Relaxed point defects in Ag2ZnSiTe4 (I-4)

Each is one defect in a periodic cell, named by the atoms that it adds and removes. Nearby atoms may have rearranged, and its site needn't be the most stable one. Unless it was free, the lattice is the bulk crystal's, which may come from another functional.

One Ag vacancy (Ag15Si8Te32Zn8), relaxed in r2SCAN+rVV10:
63
Lattice="-12.6055 0 0 0 -12.6055 0 18.9083 18.9083 11.8165" pbc="T T T"
Ag -6.303 -6.303 0
Ag 0 -6.303 0.017
Zn -9.539 -9.511 0.054
Zn -3.066 -3.094 0.054
Te -1.643 -1.293 1.319
Te 1.643 1.293 1.319
Te -1.729 -7.855 1.501
Te -8.072 -7.835 1.483
Te -4.533 -4.771 1.483
Te 1.729 -4.751 1.501
Te -8.021 -1.531 1.506
Te -4.584 1.531 1.506
Ag -0.09 -3.03 2.841
Ag 0.09 3.03 2.841
Si -3.126 -6.302 2.944
Si 3.126 -6.304 2.944
Si -3.139 -0.023 2.911
Si 3.139 0.023 2.911
Ag -6.294 -3.174 2.957
Ag -6.311 3.174 2.957
Te -1.598 -4.853 4.371
Te 4.66 -4.904 4.412
Te -4.656 -1.424 4.405
Te 1.637 -1.42 4.385
Te -1.637 1.42 4.385
Te 4.656 1.424 4.405
Te -4.66 4.904 4.412
Te 1.598 4.853 4.371
Zn 0 0 5.879
Zn 6.303 0 5.908
Ag -3.132 3.159 5.905
Ag 3.144 3.17 5.911
Zn 0 6.303 5.908
Zn 6.303 6.303 5.937
Ag -3.144 9.435 5.911
Ag 3.132 9.447 5.905
Te 1.398 1.643 7.405
Te 7.726 1.647 7.412
Te 4.882 4.666 7.431
Te 11.156 4.705 7.445
Te 1.45 7.9 7.445
Te 7.723 7.94 7.431
Te 4.879 10.959 7.412
Te 11.207 10.963 7.405
Si 6.326 3.164 8.906
Si 12.605 3.177 8.873
Si 6.28 9.442 8.906
Si 12.606 9.428 8.873
Ag 3.129 12.597 8.859
Ag 9.477 12.614 8.859
Ag 9.333 6.213 8.975
Ag 3.273 6.393 8.975
Te 14.158 4.574 10.315
Te 11.053 8.031 10.315
Te 14.137 10.836 10.333
Te 7.834 10.887 10.311
Te 4.771 14.324 10.311
Te 11.074 14.375 10.333
Te 7.596 4.66 10.498
Te 5.009 7.945 10.498
Ag 12.606 6.303 11.8
Zn 15.814 9.369 11.762
Zn 9.397 15.842 11.762

Pd in place of one Ag atom (Ag11PdSi6Te24Zn6, charge +1, atomic moments summing to 1.5 μB), relaxed in r2SCAN+rVV10:
48
Lattice="-9.4541 3.1514 -5.9082 -3.1514 9.4541 5.9082 3.1514 9.4541 -5.9082" pbc="T T T"
Pd -6.309 12.591 -11.758
Ag -6.331 9.499 -8.914
Si -3.167 12.591 -8.861
Te -7.923 7.75 -7.437
Te -4.696 11.178 -7.412
Te -7.922 14.028 -7.416
Zn -6.288 6.333 -5.928
Ag -9.449 9.435 -5.904
Ag -3.163 9.447 -5.919
Zn -6.321 12.601 -5.896
Zn 0.01 12.59 -5.885
Ag -9.429 15.774 -5.926
Zn -6.306 18.93 -5.878
Te -7.725 4.633 -4.515
Te 1.418 7.958 -4.514
Te -4.893 7.944 -4.405
Te -7.741 10.968 -4.392
Te -1.424 10.961 -4.415
Te -4.886 14.241 -4.426
Te -7.72 17.283 -4.4
Ag -9.435 6.255 -3.011
Si 0.011 9.463 -2.965
Ag -9.492 12.586 -2.954
Ag -3.177 12.591 -2.961
Si -6.303 15.745 -2.963
Ag -3.165 6.305 -2.949
Si -6.318 9.449 -2.946
Si -0.029 15.773 -2.931
Ag -3.146 18.909 -2.94
Te -4.781 4.557 -1.502
Te -7.869 8.025 -1.524
Te -1.492 8.022 -1.523
Te -4.788 10.856 -1.488
Te -7.833 14.334 -1.519
Te -1.536 14.319 -1.51
Te -4.792 17.169 -1.499
Te -1.45 1.644 -1.432
Te -11.146 10.952 -1.424
Ag -6.307 6.32 -0.017
Zn -3.128 9.443 -0.012
Ag -6.301 12.621 -0.023
Zn -3.185 15.712 -0.001
Te -1.735 4.803 1.519
Te -4.563 7.83 1.488
Te -8.011 11.104 1.511
Te -1.712 11.091 1.473
Te -4.584 14.091 1.532
Si -3.126 12.576 2.964

Pd in place of one Ag atom (Ag11PdSi6Te24Zn6, atomic moments summing to 0.7 μB), relaxed in r2SCAN+rVV10:
48
Lattice="-9.4541 3.1514 -5.9082 -3.1514 9.4541 5.9082 3.1514 9.4541 -5.9082" pbc="T T T"
Pd -6.306 12.578 -11.781
Ag -6.334 9.513 -8.915
Te -7.928 7.747 -7.439
Te -4.677 11.193 -7.424
Te -7.938 14.021 -7.425
Zn -6.315 6.31 -5.926
Ag -9.448 9.435 -5.89
Ag -3.161 9.454 -5.916
Zn -6.324 12.601 -5.918
Zn 0.004 12.587 -5.912
Ag -9.432 15.768 -5.921
Te -7.76 4.641 -4.506
Te 1.418 7.992 -4.51
Te -4.897 7.933 -4.414
Te -7.726 10.97 -4.397
Te -1.426 10.969 -4.411
Te -4.894 14.239 -4.426
Te -7.717 17.291 -4.409
Si -6.318 3.155 -2.991
Ag -9.433 6.27 -2.993
Si -6.311 9.444 -2.954
Si -0.006 9.446 -2.971
Ag -3.167 12.601 -2.955
Si -6.306 15.752 -2.969
Ag -3.163 6.302 -2.943
Ag -9.488 12.585 -2.945
Si 0.014 15.758 -2.934
Ag -3.131 18.918 -2.922
Te -4.798 4.558 -1.502
Te -7.842 8.025 -1.519
Te -1.507 8.02 -1.5
Te -4.791 10.861 -1.493
Te -7.831 14.341 -1.52
Te -1.522 14.332 -1.506
Te -4.79 17.165 -1.497
Te -1.455 1.658 -1.391
Te -11.136 10.922 -1.438
Ag -6.3 6.325 0.002
Zn -3.145 9.441 -0.003
Zn -9.46 9.475 -0.013
Ag -6.307 12.62 -0.012
Zn -3.162 15.729 0.005
Te -1.74 4.776 1.504
Te -4.553 7.818 1.513
Te -8.012 11.081 1.51
Te -1.724 11.093 1.481
Te -4.572 14.094 1.53
Si -3.142 12.566 2.977

Pd in place of one Ag atom (Ag23PdSi12Te48Zn12, charge -1), relaxed in r2SCAN+rVV10:
96
Lattice="-9.4541 -9.4541 -5.9082 -9.4541 9.4541 5.9082 -6.3028 6.3028 -11.8165" pbc="T T T"
Te -14.122 -1.553 -16.163
Pd -15.766 -0.009 -14.76
Te -14.196 1.632 -13.386
Te -14.12 -4.55 -13.318
Te -20.412 1.737 -13.315
Zn -15.725 3.101 -11.869
Ag -18.884 -0.022 -11.834
Ag -12.619 0.017 -11.839
Zn -22.051 3.152 -11.826
Zn -9.451 3.165 -11.818
Ag -25.182 6.319 -11.796
Ag -12.596 6.301 -11.8
Te -10.875 -4.781 -10.333
Te -14.338 -1.522 -10.321
Te -17.179 1.527 -10.324
Te -10.879 1.521 -10.334
Te -20.653 4.8 -10.319
Te -14.348 4.768 -10.334
Te -8.037 4.795 -10.315
Te -17.178 7.821 -10.326
Te -10.857 7.829 -10.325
Ag -12.605 -3.146 -8.863
Si -15.759 0.003 -8.882
Si -9.464 0.007 -8.869
Ag -18.915 3.156 -8.87
Ag -12.599 3.164 -8.861
Ag -6.301 3.159 -8.861
Si -22.102 6.343 -8.903
Si -15.751 6.297 -8.881
Ag -18.915 9.457 -8.863
Ag -12.597 9.452 -8.86
Si -9.417 6.347 -8.843
Te -7.864 7.8 -7.47
Te -10.967 -7.722 -7.405
Te -17.27 -1.412 -7.41
Te -10.961 -1.419 -7.403
Te -14.236 1.408 -7.418
Te -7.933 1.406 -7.411
Te -17.266 4.888 -7.415
Te -10.951 4.899 -7.411
Te -20.553 7.71 -7.419
Te -14.24 7.709 -7.413
Te -17.271 11.194 -7.41
Zn -12.566 -6.273 -5.886
Ag -15.751 -3.155 -5.912
Ag -9.479 -3.171 -5.885
Zn -12.602 -0.004 -5.911
Zn -6.309 -0.011 -5.892
Ag -15.755 3.148 -5.91
Ag -9.456 3.146 -5.907
Ag -3.162 3.155 -5.919
Zn -18.913 6.306 -5.929
Zn -12.597 6.297 -5.913
Zn -6.335 6.332 -5.946
Ag -15.761 9.45 -5.91
Te -14.01 -1.644 -4.413
Te -7.728 -1.646 -4.406
Te -17.493 1.636 -4.402
Te -11.191 1.634 -4.399
Te -4.886 1.636 -4.402
Te -14.029 4.676 -4.408
Te -7.721 4.681 -4.424
Te -17.496 7.933 -4.405
Te -11.183 7.942 -4.415
Te -14.024 10.974 -4.417
Te -11.093 -4.752 -4.348
Si -12.568 -3.197 -2.993
Ag -15.747 -0.001 -2.953
Si -12.621 3.147 -2.951
Si -18.919 3.157 -2.953
Si -6.307 3.165 -2.959
Ag -9.458 6.3 -2.951
Si -12.61 9.449 -2.962
Si -6.347 -3.19 -2.924
Ag -9.454 -0.002 -2.943
Ag -3.159 -0.001 -2.935
Ag -15.767 6.299 -2.938
Te -11.085 -1.766 -1.511
Te -4.803 -1.753 -1.502
Te -14.135 1.745 -1.478
Te -7.806 1.735 -1.493
Te -17.399 4.561 -1.499
Te -11.097 4.56 -1.499
Te -4.772 4.556 -1.498
Te -14.122 8.04 -1.492
Te -11.093 10.862 -1.505
Ag -12.596 -0.014 -0.019
Zn -15.808 3.126 0.038
Zn -9.451 3.147 -0.007
Ag -12.622 6.29 0.017
Zn -9.455 9.453 -0.001
Te -14.364 4.782 1.505
Te -8.036 4.782 1.499
Te -10.879 7.823 1.498
Si -9.453 6.305 2.949
Te -7.942 7.718 4.408
